Relaxed structures from a DFT study of the gas-phase ligand exchange WO2Cl2 + BH3 → WH(O)2Cl + BH2Cl

They can include metastable forms and fragments. Learned potentials proposed many of the starting structures.

An intermediate (1 B, 2 Cl, 3 H, 2 O and 1 W atoms, singlet), relaxed in ωB97X-D3(BJ):
9
pbc="F F F"
W 0.066 0.518 1.003
Cl -1.5 1.748 2.113
Cl -1.584 0.211 -0.765
O 1.391 1.553 0.842
O 0.488 -0.713 2.079
B 0.015 -0.727 -1.326
H 0.842 -0.532 -0.357
H 0.486 -0.16 -2.264
H -0.204 -1.899 -1.325
